Relaxed crystal structures

RbC2O2 (P4/mmm), relaxed in r2SCAN+rVV10:
{"group": "P4/mmm", "cell": {"a": 6.908, "c": 3.641}, "sites": [["Rb", "2e", 0, 0.5, 0.5], ["C", "4j", 0.1068, 0.1068, 0], ["O", "4j", 0.2348, 0.2348, 0]]}

Rb2C2 (P-62m), relaxed in r2SCAN+rVV10:
{"group": "P-62m", "cell": {"a": 8.046, "c": 5.711}, "sites": [["Rb", "3f", 0.2658, 0, 0], ["Rb", "3g", 0.5932, 0, 0.5], ["C", "2e", 0, 0, 0.3899], ["C", "4h", "1/3", "2/3", 0.1103]]}

Rb2CN2 (C2/m), relaxed in r2SCAN+rVV10:
{"group": "C2/m", "cell": {"a": 6.028, "b": 5.927, "c": 5.932, "beta": 108.31}, "sites": [["Rb", "4i", 0.6759, 0, 0.2878], ["C", "2a", 0, 0, 0], ["N", "4i", 0.1566, 0, 0.1937]]}

Rb4O(CN2) (C2/m), relaxed in r2SCAN+rVV10:
{"group": "C2/m", "cell": {"a": 8.448, "b": 4.95, "c": 10.201, "beta": 110.76}, "sites": [["Rb", "4i", 0.3699, 0, 0.1814], ["Rb", "4i", 0.1306, 0, 0.4138], ["C", "2a", 0, 0, 0], ["N", "4i", 1.0002, 0, 0.121], ["O", "2d", 0.5, 0, 0.5]]}

Rb2O2 (P-62m), relaxed in r2SCAN+rVV10:
{"group": "P-62m", "cell": {"a": 7.305, "c": 5.294}, "sites": [["Rb", "3f", 0.2891, 0, 0], ["Rb", "3g", 0.629, 0, 0.5], ["O", "2e", 0, 0, 0.3582], ["O", "4h", "1/3", "2/3", 0.1437]]}
